Relaxed surfaces of AcIrGaSn2 (Cmcm)

Miller indices refer to the conventional cell with roughly a = 6.7 Å, b = 10.8 Å, c = 6.7 Å. A slab's termination, or an adsorbate's site, needn't be the most stable one. Unless it was free, the lattice is the bulk crystal's, which may come from another functional.

A (110) slab with C added as an adsorbate (4 Ac, 1 C, 4 Ga, 4 Ir and 8 Sn atoms), relaxed in RPBE with the first 11 atoms held:
21
Lattice="6.5041 0 0 0 6.7655 0 0 0 25.4027" pbc="T T F"
Ga 1.694 5.074 6.772
Sn 4.045 0.033 7.071
Sn 4.045 3.35 7.071
Ac 0.907 1.691 7.38
Ir 6.015 5.074 7.853
Ir 3.605 1.691 9.325
Sn 5.636 3.391 9.937
Sn 5.636 6.758 9.937
Ac 2.453 5.074 10.08
Ga 1.498 1.691 10.603
Ga 5.006 5.074 12.299
Sn 0.884 3.409 12.927
Sn 0.895 6.747 12.907
Ac 4.034 1.714 13.125
Ir 2.933 5.078 13.656
Ir 0.404 1.679 14.984
Ac 5.455 5.149 15.552
C 5.227 1.586 15.733
Sn 2.242 3.477 15.913
Sn 2.248 6.657 15.898
Ga 4.021 1.662 17.328

A (110) slab (4 Ac, 4 Ga, 4 Ir and 8 Sn atoms), relaxed in RPBE with the first 11 atoms held:
20
Lattice="6.5041 0 0 0 6.7655 0 0 0 25.4027" pbc="T T F"
Ga 1.694 5.074 6.772
Sn 4.045 0.033 7.071
Sn 4.045 3.35 7.071
Ac 0.907 1.691 7.38
Ir 6.015 5.074 7.853
Ir 3.605 1.691 9.325
Sn 5.636 3.391 9.937
Sn 5.636 6.758 9.937
Ac 2.453 5.074 10.08
Ga 1.498 1.691 10.603
Ga 5.006 5.074 12.299
Ac 4.052 1.691 12.829
Sn 0.874 0.005 12.97
Sn 0.875 3.379 12.969
Ir 2.904 5.075 13.587
Ir 0.485 1.692 15.047
Ac 5.584 5.073 15.521
Sn 2.455 3.412 15.844
Sn 2.455 6.736 15.845
Ga 4.809 1.691 16.135

A (110) slab with CH3 added as an adsorbate (4 Ac, 1 C, 4 Ga, 3 H, 4 Ir and 8 Sn atoms), relaxed in RPBE with the first 11 atoms held:
24
Lattice="6.5041 0 0 0 6.7655 0 0 0 25.4027" pbc="T T F"
Ga 1.694 5.074 6.772
Sn 4.045 0.033 7.071
Sn 4.045 3.35 7.071
Ac 0.907 1.691 7.38
Ir 6.015 5.074 7.853
Ir 3.605 1.691 9.325
Sn 5.636 3.391 9.937
Sn 5.636 6.758 9.937
Ac 2.453 5.074 10.08
Ga 1.498 1.691 10.603
Ga 5.006 5.074 12.299
Sn 0.878 0.006 12.949
Sn 0.878 3.376 12.949
Ac 4.102 1.691 12.974
Ir 2.899 5.074 13.562
Ir 0.406 1.691 15.019
Ac 5.536 5.074 15.488
Sn 2.406 3.389 15.787
Sn 2.406 6.759 15.787
Ga 4.868 1.691 16.454
C 4.827 1.691 18.498
H 5.354 0.804 18.88
H 3.798 1.691 18.881
H 5.354 2.579 18.88
